Relaxed structures: In0.75Al0.25As0.875Sb0.125/AlAs0.1875Sb0.8125 on GaSb(001)

Each layer is strained to the substrate's lattice, and an alloy is one quasirandom cell.

A superlattice of the two layers (Al29As25In19Sb23), relaxed in r2SCAN:
96
Lattice="8.6394 0 0 0 8.6394 0 0 0 35.9372" pbc="T T T"
In 0.122 4.181 0.559
In 4.192 4.309 0.638
In 8.631 0.112 0.699
Al 4.322 0.034 0.809
As 2.234 0.051 2.156
As 6.4 0.077 2.177
As 2.134 4.267 2.235
Sb 6.498 4.263 2.174
In 2.114 6.498 3.637
In 6.537 6.574 3.694
In 2.206 2.137 3.794
In 6.417 2.087 3.901
As 0.02 6.502 5.214
As 0.028 2.143 5.282
Sb 4.311 6.48 5.352
As 4.273 2.149 5.475
In 0.026 4.343 6.747
Al 4.292 0.062 6.818
Al 4.3 4.249 6.821
In 0.041 8.619 6.762
As 6.392 0.009 8.119
As 6.383 4.305 8.151
As 2.267 4.411 8.244
As 2.262 8.544 8.216
In 2.213 2.133 9.643
Al 2.221 6.506 9.631
In 6.415 6.494 9.638
In 6.425 2.14 9.662
As 0.109 6.496 10.951
As 0.009 2.146 11.051
As 4.204 6.591 11.138
As 4.307 2.055 11.24
In 0.09 4.339 12.478
In 0.022 8.623 12.541
In 4.234 4.35 12.573
Al 4.291 8.618 12.608
As 2.238 0.002 14.01
As 6.398 8.628 13.965
As 2.129 4.307 14.113
Sb 6.514 4.335 14.142
In 2.159 2.125 15.594
In 2.112 6.502 15.555
In 6.469 2.008 15.672
In 6.545 6.639 15.674
As 0.024 2.104 17.166
As 4.285 2.105 17.188
As 0.048 6.538 17.199
Sb 4.289 6.507 17.286
Al 8.636 4.311 18.4
Al 0.114 0.015 18.54
Al 4.329 4.16 18.566
Al 4.186 0.135 18.68
Sb 6.515 0.047 20.006
As 2.104 0.058 20.045
Sb 2.109 4.277 20.002
Sb 6.535 4.267 20.046
Al 2.143 6.584 21.375
Al 2.028 2.072 21.521
Al 6.487 6.506 21.495
Al 6.628 2.123 21.639
As 0.049 2.114 23.044
Sb 4.291 2.127 22.969
Sb 0.037 6.506 22.987
Sb 4.276 6.52 22.964
Al 0.026 4.218 24.39
Al 4.301 4.319 24.45
Al 0.101 0.081 24.499
Al 4.207 0.009 24.562
As 2.139 0.016 25.959
Sb 6.491 0.014 25.956
Sb 2.147 4.311 25.97
Sb 6.497 4.308 25.957
Al 2.156 2.056 27.398
Al 2.145 6.591 27.38
Al 6.48 2.146 27.515
Al 6.494 6.497 27.493
Sb 0.039 2.136 29.001
Sb 4.278 2.126 28.988
Sb 0.04 6.51 28.995
Sb 4.281 6.517 28.984
Al 0.038 4.327 30.505
Al 4.284 4.311 30.488
Al 0.098 0 30.574
Al 4.219 0.013 30.588
As 2.146 0.019 31.987
Sb 6.49 0.01 32.015
Sb 6.475 4.304 32.016
Sb 2.168 4.316 32.081
Al 2.173 6.637 33.434
Al 2.089 2.017 33.485
Al 6.457 6.488 33.537
Al 6.571 2.143 33.588
As 0.043 2.099 34.887
Sb 4.295 2.028 35.003
Sb 0.03 6.512 34.973
Sb 4.283 6.626 35.05
